Relaxed crystal structures

NaFe2O3 (P21), relaxed in r2SCAN+U:
{"group": "P2_1", "cell": {"a": 5.396, "b": 3.04, "c": 7.729, "beta": 90.22}, "sites": [["Na", "2a", 0.2449, 0, 0.0046], ["Fe", "2a", 0.0876, 0.5074, 0.3355], ["Fe", "2a", 0.4091, 0.5039, 0.6715], ["O", "2a", 0.0931, 0.4878, 0.7928], ["O", "2a", 0.2739, 0.0243, 0.4975], ["O", "2a", 0.4317, 0.5046, 0.2024]]}

NaFe2O4 (P2/m), relaxed in r2SCAN+U:
{"group": "P2/m", "cell": {"a": 5.023, "b": 2.948, "c": 5.724, "beta": 105.87}, "sites": [["Na", "1a", 0, 0, 0], ["Fe", "1f", 0, 0.5, 0.5], ["Fe", "1g", 0.5, 0, 0.5], ["O", "2m", 0.207, 0, 0.6784], ["O", "2n", 0.2514, 0.5, 0.3133]]}

Na7Fe3O10 (C2/m), relaxed in r2SCAN+U:
{"group": "C2/m", "cell": {"a": 5.253, "b": 15.704, "c": 5.609, "beta": 108.95}, "sites": [["Fe", "2a", 0, 0, 0], ["Fe", "4g", 0, 0.4003, 0], ["Na", "4g", 0, 0.2029, 0], ["Na", "2d", 0, 0.5, 0.5], ["Na", "4h", 0, 0.0939, 0.5], ["Na", "4h", 0, 0.3059, 0.5], ["O", "8j", 0.263, 0.0906, 0.1936], ["O", "8j", 0.7039, 0.1758, 0.2133], ["O", "4i", 0.7248, 0, 0.1933]]}

Na2FeO3 (P1), relaxed in r2SCAN+U:
{"group": "P1", "cell": {"a": 5.414, "b": 5.537, "c": 7.695, "alpha": 87.92, "beta": 89.68, "gamma": 120.49}, "sites": [["Na", "1a", 0, 0, 0.995], ["Fe", "1a", 0.3306, 0.6373, 0.9858], ["Fe", "1a", 0.6407, 0.325, 0.9845], ["Fe", "1a", 0.3516, 0.359, 0.3329], ["Na", "1a", 0.6845, 1.0273, 0.312], ["Na", "1a", 1.0227, 0.7037, 0.3077], ["Na", "1a", 0.3367, 1.0055, 0.6532], ["Na", "1a", 1.0065, 0.342, 0.653], ["Na", "1a", 0.6915, 0.6979, 0.6434], ["O", "1a", 0.3763, 0.1062, 0.1697], ["O", "1a", 0.0702, 0.3857, 0.1507], ["O", "1a", 0.6067, 0.6408, 0.1415], ["O", "1a", 0.0638, 0.0732, 0.4564], ["O", "1a", 0.631, 0.3634, 0.4555], ["O", "1a", 0.3451, 0.6271, 0.4522], ["O", "1a", 0.6056, 0.9845, 0.8751], ["O", "1a", 0.017, 0.6233, 0.8727], ["O", "1a", 0.3809, 0.3779, 0.8427]]}

Na2Fe3O6 (C2/m), relaxed in r2SCAN+U:
{"group": "C2/m", "cell": {"a": 5.253, "b": 8.814, "c": 5.754, "beta": 108.56}, "sites": [["Fe", "2a", 0, 0, 0], ["Fe", "4g", 0, 0.3324, 0], ["Na", "4h", 0, 0.169, 0.5], ["O", "4i", 0.7255, 0, 0.1819], ["O", "8j", 0.2201, 0.1741, 0.1945]]}
